Relaxed structures: Pbcn W2C(010) on P41212 TeO2(100)

3 cells of W2C(010) on 2 of TeO2(100), with [100] along [010]; the film is strained by +1.5% and −2.5% in the plane and +0.4% along its normal. The learned potential PET-MAD placed the film on the substrate, for up to three pairs of terminations. DFT then relaxed up to 6 Å on each side of the interface, with the rest of the substrate held and the rest of the film rigid, and the same atoms of each slab alone.

The strained slab of Pbcn W2C(010) alone (24 C and 48 W atoms), relaxed in r2SCAN+rVV10:
72
Lattice="4.7759 0 0 0 15.2001 0 0 0 24" pbc="T T F"
C 2.543 1.777 6.519
C 2.543 6.843 6.519
C 2.543 11.91 6.519
W 3.523 0.086 6.806
W 1.568 3.469 6.806
W 3.523 5.153 6.806
W 1.567 8.536 6.807
W 3.523 10.219 6.806
W 1.568 13.602 6.807
C 0.157 4.312 8.133
C 0.157 9.378 8.134
C 0.158 14.445 8.133
W 1.398 0.918 8.235
W 3.692 2.638 8.232
W 1.398 5.984 8.234
W 3.692 7.705 8.232
W 1.398 11.051 8.234
W 3.693 12.771 8.232
W 3.714 0.095 9.698
C 0.157 1.778 9.703
W 1.376 3.461 9.698
W 3.714 5.162 9.698
C 0.157 6.845 9.703
W 1.376 8.528 9.698
W 3.714 10.228 9.698
C 0.157 11.911 9.703
W 1.376 13.595 9.698
W 1.328 0.928 11.233
W 3.762 2.628 11.233
W 1.328 5.995 11.233
W 3.762 7.695 11.233
W 1.328 11.061 11.233
W 3.762 12.762 11.233
C 2.545 4.311 11.259
C 2.545 9.378 11.259
C 2.545 14.445 11.259
C 2.545 1.779 12.731
C 2.545 6.845 12.731
C 2.545 11.912 12.731
W 3.776 0.085 12.764
W 1.313 3.471 12.764
W 3.776 5.152 12.764
W 1.313 8.537 12.764
W 3.776 10.218 12.764
W 1.313 13.604 12.764
W 1.382 0.94 14.274
W 3.708 2.619 14.273
C 0.157 4.314 14.295
W 1.382 6.006 14.274
W 3.708 7.685 14.273
C 0.157 9.38 14.295
W 1.382 11.073 14.274
W 3.708 12.752 14.273
C 0.157 14.447 14.295
W 3.712 0.093 15.797
C 0.156 1.779 15.805
W 1.38 3.459 15.793
W 3.712 5.16 15.797
C 0.156 6.846 15.805
W 1.38 8.525 15.793
W 3.712 10.227 15.797
C 0.156 11.912 15.805
W 1.38 13.592 15.793
W 1.528 0.911 17.154
W 3.557 2.64 17.154
W 1.528 5.978 17.154
W 3.557 7.707 17.154
W 1.528 11.045 17.154
W 3.557 12.774 17.154
C 2.544 4.311 17.443
C 2.544 9.378 17.443
C 2.544 14.445 17.443

The interface (24 C, 64 O, 32 Te and 48 W atoms), relaxed in r2SCAN+rVV10:
168
Lattice="4.7759 0 0 0 15.2001 0 0 0 44.8" pbc="T T F"
Te 4.676 7.51 6.691
Te 4.676 15.11 6.691
O 3.181 6.397 6.866
O 3.181 13.997 6.866
O 4.06 1.507 7.428
O 4.06 9.107 7.428
O 1.652 4.142 7.662
O 1.652 11.742 7.662
O 0.884 6.99 8.25
O 0.884 14.59 8.25
Te 2.242 5.553 8.647
Te 2.242 13.153 8.647
Te 2.477 2.028 8.9
Te 2.477 9.628 8.9
O 3.623 3.411 9.484
O 3.623 11.011 9.484
O 3.119 0.584 9.989
O 3.119 8.184 9.989
O 0.723 5.252 10.082
O 0.723 12.852 10.082
O 1.242 2.409 10.545
O 1.242 10.009 10.545
Te 0.116 3.823 11.15
Te 0.116 11.423 11.15
Te 4.643 0.014 11.311
Te 4.643 7.615 11.311
O 3.517 6.19 11.86
O 3.517 13.79 11.86
O 1.731 4.289 12.411
O 1.731 11.889 12.411
O 4.119 1.411 12.488
O 4.119 9.011 12.488
O 1.155 7.111 12.987
O 1.155 14.711 12.987
Te 2.279 5.7 13.534
Te 2.279 13.3 13.534
Te 2.497 1.9 13.752
Te 2.497 9.5 13.752
O 3.62 3.311 14.3
O 3.62 10.911 14.3
O 0.656 5.211 14.799
O 0.656 12.811 14.799
O 3.044 0.489 14.876
O 3.044 8.089 14.876
O 1.233 2.389 15.374
O 1.233 9.989 15.374
Te 0.109 3.8 15.922
Te 0.109 11.4 15.922
Te 4.667 0 16.14
Te 4.667 7.6 16.14
O 3.543 6.189 16.688
O 3.543 13.789 16.688
O 1.731 4.289 17.186
O 1.731 11.889 17.186
O 4.119 1.411 17.264
O 4.119 9.011 17.264
O 1.155 7.111 17.762
O 1.155 14.711 17.762
Te 2.279 5.7 18.31
Te 2.279 13.3 18.31
Te 2.497 1.9 18.528
Te 2.497 9.5 18.528
O 3.62 3.311 19.076
O 3.62 10.911 19.076
O 0.656 5.211 19.574
O 0.656 12.811 19.574
O 3.044 0.489 19.652
O 3.044 8.089 19.652
O 1.218 2.362 20.101
O 1.225 9.97 20.224
Te 0.104 3.761 20.681
Te 0.114 11.416 20.727
Te 4.707 0.037 20.891
Te 4.687 7.548 20.962
O 3.513 6.093 21.352
O 3.64 13.805 21.523
O 4.066 1.515 21.925
O 1.776 4.202 21.949
O 1.677 11.984 21.985
O 3.999 8.752 22.282
O 1.269 14.909 22.423
O 1.089 6.936 22.515
Te 2.391 5.618 22.983
Te 2.206 13.422 23.067
O 3.839 3.718 23.729
O 3.728 10.92 23.713
Te 3.422 1.791 23.848
Te 3.019 9.219 23.951
O 0.584 13.207 24.295
Te 0.624 4.299 25.041
O 4.231 8.531 25.251
Te 4.489 11.997 25.498
O 2.904 2.414 26.055
O 2.453 9.909 26.122
O 2.585 5.007 26.21
O 2.725 14.922 26.274
W 2.052 1.284 27.232
W 3.862 9.036 27.277
W 3.767 3.802 27.426
C 0.388 7.466 27.429
C 0.442 2.425 27.53
W 1.585 10.962 27.502
C 0.439 12.65 27.491
W 1.59 5.888 27.565
W 3.849 14.164 27.626
C 0.262 4.963 28.829
C 0.32 9.996 28.772
C 0.454 15.113 28.813
W 3.88 6.663 28.911
W 1.583 8.33 28.939
W 3.873 11.653 28.909
W 3.978 1.563 29.048
W 1.616 13.423 29.023
W 1.52 3.3 29.082
W 1.545 0.727 30.45
W 3.933 4.128 30.433
W 4 9.177 30.448
W 1.514 10.845 30.444
W 1.498 5.805 30.456
C 2.755 7.5 30.487
C 2.787 12.528 30.496
W 3.995 14.248 30.486
C 2.752 2.42 30.551
C 2.753 10.019 31.939
W 3.981 1.549 32.001
W 1.514 3.294 32.013
C 2.742 4.967 31.962
W 3.949 6.654 31.994
W 1.518 8.342 31.965
W 3.966 11.707 31.991
W 1.536 13.382 31.988
C 2.741 15.079 31.962
W 1.597 0.721 33.516
C 0.359 2.416 33.534
W 3.9 4.114 33.514
W 1.597 5.787 33.516
C 0.359 7.483 33.534
W 3.9 9.181 33.514
W 1.597 10.854 33.516
C 0.359 12.55 33.534
W 3.9 14.248 33.514
W 3.897 1.589 35.007
W 1.596 3.245 35.007
C 0.359 4.951 35.001
W 3.897 6.656 35.007
W 1.596 8.312 35.007
C 0.359 10.017 35.001
W 3.897 11.723 35.007
W 1.596 13.378 35.007
C 0.359 15.084 35.001
W 1.467 0.749 36.59
C 2.746 2.419 36.6
W 4.025 4.088 36.587
W 1.467 5.816 36.59
C 2.746 7.486 36.6
W 4.025 9.154 36.587
W 1.467 10.883 36.59
C 2.746 12.552 36.6
W 4.025 14.221 36.587
W 4.027 1.417 37.827
W 1.456 3.416 37.825
W 4.027 6.484 37.827
W 1.456 8.482 37.825
W 4.027 11.551 37.827
W 1.456 13.549 37.825
C 2.747 4.947 38.183
C 2.747 10.014 38.183
C 2.747 15.081 38.183

The strained slab of Pbcn W2C(010) alone (24 C and 48 W atoms), relaxed in r2SCAN+rVV10:
72
Lattice="4.7759 0 0 0 15.2001 0 0 0 24" pbc="T T F"
C 0.494 2.353 6.572
C 0.494 7.42 6.573
C 0.494 12.487 6.573
W 1.775 0.814 6.923
W 3.988 3.892 6.923
W 1.775 5.88 6.923
W 3.988 8.959 6.923
W 1.775 10.947 6.923
W 3.988 14.025 6.923
W 3.997 1.491 8.134
W 1.766 3.215 8.135
C 0.494 4.886 8.139
W 3.997 6.558 8.134
W 1.766 8.282 8.135
C 0.494 9.953 8.139
W 3.997 11.624 8.134
W 1.766 13.348 8.135
C 0.494 15.02 8.139
W 1.628 0.647 9.747
C 2.882 2.353 9.717
W 4.135 4.059 9.747
W 1.628 5.713 9.747
C 2.882 7.42 9.717
W 4.135 9.126 9.747
W 1.628 10.78 9.747
C 2.882 12.486 9.717
W 4.135 14.193 9.747
W 4.103 1.526 11.246
W 1.661 3.18 11.247
C 2.881 4.886 11.209
W 4.103 6.592 11.246
W 1.661 8.247 11.247
C 2.881 9.953 11.209
W 4.103 11.659 11.246
W 1.661 13.313 11.247
C 2.881 15.02 11.209
W 1.731 0.657 12.77
C 0.493 2.352 12.788
W 4.035 4.05 12.767
W 1.731 5.723 12.77
C 0.493 7.419 12.788
W 4.035 9.117 12.767
W 1.731 10.79 12.77
C 0.493 12.486 12.788
W 4.035 14.184 12.767
W 4.031 1.525 14.26
W 1.731 3.181 14.261
C 0.494 4.887 14.254
W 4.031 6.592 14.26
W 1.731 8.248 14.261
C 0.494 9.954 14.254
W 4.031 11.659 14.26
W 1.731 13.315 14.261
C 0.494 15.02 14.254
W 1.602 0.685 15.843
W 4.159 4.024 15.841
W 1.602 5.752 15.843
W 4.159 9.09 15.841
W 1.602 10.819 15.843
W 4.159 14.157 15.841
C 2.88 2.355 15.853
C 2.88 7.422 15.853
C 2.88 12.489 15.853
W 4.162 1.354 17.081
W 1.591 3.352 17.078
W 4.162 6.42 17.081
W 1.591 8.419 17.078
W 4.162 11.487 17.081
W 1.591 13.485 17.078
C 2.881 4.883 17.437
C 2.881 9.95 17.437
C 2.881 15.017 17.437
